Relaxed structures: InP/In0.8125Al0.1875As on In0.8125Al0.1875As(001)

Each layer is strained to the substrate's lattice, and an alloy is one quasirandom cell.

A superlattice of the two layers (Al5As24In43P24), relaxed in r2SCAN:
96
Lattice="8.4952 0 0 0 8.4952 0 0 0 35.2391" pbc="T T T"
In 4.266 4.275 0.718
In 8.474 4.273 0.709
In 4.266 8.469 0.712
In 8.475 8.468 0.669
P 2.12 4.27 2.13
P 2.113 8.472 2.114
P 6.373 4.253 2.175
P 6.382 8.489 2.158
In 2.121 2.12 3.551
In 6.375 2.119 3.594
In 2.119 6.375 3.593
In 6.375 6.375 3.609
P 0.011 2.123 5.019
P 4.237 2.122 5.013
P 0.004 6.372 5.04
P 4.243 6.373 5.033
In 0.004 0.005 6.468
In 4.244 0.004 6.466
In 0.004 4.243 6.468
In 4.244 4.243 6.466
P 2.124 0.001 7.908
P 6.371 0.002 7.902
P 2.123 4.247 7.912
P 6.372 4.246 7.907
In 2.121 2.121 9.347
In 6.374 2.121 9.347
In 2.122 6.374 9.348
In 6.374 6.374 9.348
P 0.001 2.113 10.791
P 4.247 2.121 10.778
P 0.002 6.382 10.797
P 4.246 6.374 10.784
In 4.244 0.004 12.222
In 0.005 4.243 12.215
In 4.243 4.243 12.212
In 0.005 0.004 12.258
P 6.372 4.243 13.636
P 2.144 0.011 13.697
P 6.352 0.004 13.677
P 2.124 4.236 13.657
In 2.144 2.142 15.144
In 6.354 2.142 15.1
In 2.143 6.354 15.097
In 6.354 6.354 15.084
P 8.475 2.114 16.537
P 8.49 6.38 16.491
P 4.273 2.227 16.612
P 4.254 6.267 16.567
Al 4.269 4.268 17.907
In 8.469 4.266 17.927
In 4.272 8.476 17.926
In 8.467 8.474 17.965
As 2.229 4.252 19.296
As 2.141 0 19.434
As 6.262 4.352 19.396
As 6.347 8.393 19.533
In 2.169 2.17 20.894
In 6.332 2.165 20.896
In 2.163 6.329 20.901
Al 6.332 6.331 20.903
As 8.396 6.355 22.281
As 0.004 2.131 22.368
As 4.348 6.265 22.403
As 4.249 2.225 22.492
Al 4.265 4.264 23.873
In 8.481 4.266 23.873
In 4.262 8.473 23.876
In 8.478 8.47 23.872
As 6.267 4.248 25.309
As 2.229 4.261 25.284
As 6.361 0 25.432
As 2.133 8.488 25.405
In 2.168 2.168 26.906
In 6.332 2.166 26.911
In 2.167 6.333 26.901
In 6.329 6.33 26.906
As 8.488 2.145 28.401
As 0 6.349 28.373
As 4.26 2.23 28.534
As 4.248 6.267 28.509
In 8.473 4.263 29.948
In 4.266 8.482 29.946
In 8.47 8.478 29.904
Al 4.264 4.265 29.954
As 2.222 4.25 31.342
As 2.109 0.003 31.421
As 6.269 4.348 31.43
As 6.379 8.396 31.509
In 2.14 2.148 32.917
In 6.355 2.144 32.911
In 2.137 6.352 32.918
Al 6.354 6.353 32.909
As 8.39 6.348 34.327
As 8.494 2.143 34.426
As 4.351 6.371 34.362
As 4.249 2.125 34.463
